Relaxed point defects in Hf2TaC2 (C2/c)

Each is one defect in a periodic cell, named by the atoms that it adds and removes. Nearby atoms may have rearranged, and its site needn't be the most stable one. Unless it was free, the lattice is the bulk crystal's, which may come from another functional.

One interstitial S atom (C28Hf28STa14), relaxed in r2SCAN with the lattice free:
71
Lattice="0.0068 -9.8618 0.0075 -0.6575 4.9233 10.5405 -10.6962 19.719 15.7938" pbc="T T T"
Ta -0.435 -5.551 1.324
Hf -0.432 -2.458 1.321
Hf -0.429 0.696 1.311
Hf -1.131 2.407 3.85
Ta -1.269 -4.329 3.956
Hf -1.273 -0.789 3.956
C -0.362 -5.765 5.279
C -3.149 -0.845 5.29
S -3.111 2.44 5.281
C -3.073 5.726 5.273
Hf -2.151 -2.467 6.61
Hf -2.138 0.657 6.628
Ta -2.159 4.326 6.604
C -1.222 -4.124 7.94
C -1.134 -0.876 7.942
C -4.024 0.778 7.924
C -3.949 4.099 7.924
Hf -3.012 -0.774 9.239
Ta -3.019 5.511 9.233
Hf -5.791 7.339 9.241
Ta -5.787 10.431 9.239
Hf -3.041 2.402 9.266
Hf -5.794 4.185 9.252
C -2.013 0.791 10.546
C -2.1 4.081 10.547
C -4.78 5.723 10.557
C -4.867 9.013 10.557
Hf -3.839 7.402 11.837
Hf -3.861 0.716 11.872
Ta -3.861 4.293 11.871
Hf -6.628 5.639 11.881
Ta -6.639 9.233 11.869
Hf -6.649 12.333 11.851
C -2.849 -0.836 13.187
C -5.651 4.066 13.171
C -2.931 5.705 13.179
C -8.415 9.019 13.176
C -5.746 10.68 13.162
C -8.503 15.581 13.181
Hf -4.722 2.409 14.501
Ta -4.721 5.477 14.5
Hf -7.537 7.338 14.51
Hf -4.742 9.146 14.476
Ta -7.506 10.44 14.502
Hf -7.501 14.022 14.497
C -6.511 5.707 15.832
C -6.599 9.022 15.829
C -9.273 10.65 15.803
C -9.359 13.942 15.809
Ta -8.372 9.234 17.135
Hf -5.607 10.592 17.147
Hf -8.379 12.329 17.147
Hf -8.382 15.482 17.131
Ta -5.604 4.271 17.155
Hf -5.749 7.397 17.253
C -10.212 15.587 18.445
C -10.133 18.869 18.438
C -7.443 10.653 18.459
C -7.364 13.936 18.452
Hf -9.197 17.194 19.75
Ta -9.198 10.427 19.769
Hf -9.194 14.04 19.766
C -8.296 9.01 21.102
C -8.217 15.581 21.088
C -10.977 20.501 21.068
Hf -10.032 12.323 22.395
Hf -10.075 15.5 22.4
Ta -10.07 19.082 22.395
Hf -10.941 14.022 25.024
Hf -10.927 17.19 25.047
Ta -10.937 20.29 25.028
